Relaxed crystal structures

RbHgCl3 (Pnma), relaxed in r2SCAN+rVV10:
{"group": "Pnma", "cell": {"a": 8.275, "b": 4.393, "c": 17.562}, "sites": [["Rb", "4c", 0.1222, 0.25, 0.1213], ["Hg", "4c", 0.1264, 0.25, 0.4127], ["Cl", "4c", 0.1621, 0.25, 0.9098], ["Cl", "4c", 0.1386, 0.25, 0.5507], ["Cl", "4c", 0.4943, 0.25, 0.2071]]}

LiHgBr3 (Pnma), relaxed in r2SCAN+rVV10:
{"group": "Pnma", "cell": {"a": 8.766, "b": 4.114, "c": 15.348}, "sites": [["Li", "4c", 0.1356, 0.25, 0.0861], ["Hg", "4c", 0.1699, 0.25, 0.4062], ["Br", "4c", 0.095, 0.25, 0.9151], ["Br", "4c", 0.1562, 0.25, 0.5724], ["Br", "4c", 0.5661, 0.25, 0.243]]}

LiCdCl3 (Pnma), relaxed in r2SCAN+rVV10:
{"group": "Pnma", "cell": {"a": 8.127, "b": 4.041, "c": 13.96}, "sites": [["Li", "4c", 0.2303, 0.25, 0.1071], ["Cd", "4c", 0.1773, 0.25, 0.3977], ["Cl", "4c", 0.1404, 0.25, 0.936], ["Cl", "4c", 0.1076, 0.25, 0.5807], ["Cl", "4c", 0.5621, 0.25, 0.2622]]}

KCdCl3 (Pnma), no spin, relaxed in r2SCAN+rVV10:
{"group": "Pnma", "cell": {"a": 7.771, "b": 3.978, "c": 18.385}, "sites": [["K", "4c", 0.1296, 0.25, 0.1409], ["Cd", "4c", 0.1157, 0.25, 0.4129], ["Cl", "4c", 0.1616, 0.25, 0.9086], ["Cl", "4c", 0.134, 0.25, 0.5537], ["Cl", "4c", 0.4887, 0.25, 0.2089]]}

NaHgBr3 (Pnma), relaxed in r2SCAN+rVV10:
{"group": "Pnma", "cell": {"a": 8.797, "b": 4.279, "c": 16.171}, "sites": [["Na", "4c", 0.1326, 0.25, 0.0955], ["Hg", "4c", 0.1633, 0.25, 0.408], ["Br", "4c", 0.1084, 0.25, 0.9111], ["Br", "4c", 0.1452, 0.25, 0.5655], ["Br", "4c", 0.5481, 0.25, 0.2316]]}

LiHgCl3 (Pnma), relaxed in r2SCAN+rVV10:
{"group": "Pnma", "cell": {"a": 8.227, "b": 3.875, "c": 14.668}, "sites": [["Li", "4c", 0.1189, 0.25, 0.0862], ["Hg", "4c", 0.1574, 0.25, 0.4044], ["Cl", "4c", 0.0947, 0.25, 0.9177], ["Cl", "4c", 0.1594, 0.25, 0.5689], ["Cl", "4c", 0.5695, 0.25, 0.246]]}

NaCdCl3 (Pnma), relaxed in r2SCAN+rVV10:
{"group": "Pnma", "cell": {"a": 7.283, "b": 3.845, "c": 17.415}, "sites": [["Na", "4c", 0.1443, 0.25, 0.1452], ["Cd", "4c", 0.1265, 0.25, 0.4067], ["Cl", "4c", 0.1312, 0.25, 0.9031], ["Cl", "4c", 0.1447, 0.25, 0.5571], ["Cl", "4c", 0.4747, 0.25, 0.2194]]}

KHgCl3 (Pnma), relaxed in r2SCAN+rVV10:
{"group": "Pnma", "cell": {"a": 8.065, "b": 4.323, "c": 16.909}, "sites": [["K", "4c", 0.1268, 0.25, 0.1187], ["Hg", "4c", 0.1311, 0.25, 0.4081], ["Cl", "4c", 0.1492, 0.25, 0.9073], ["Cl", "4c", 0.1439, 0.25, 0.552], ["Cl", "4c", 0.4859, 0.25, 0.2139]]}
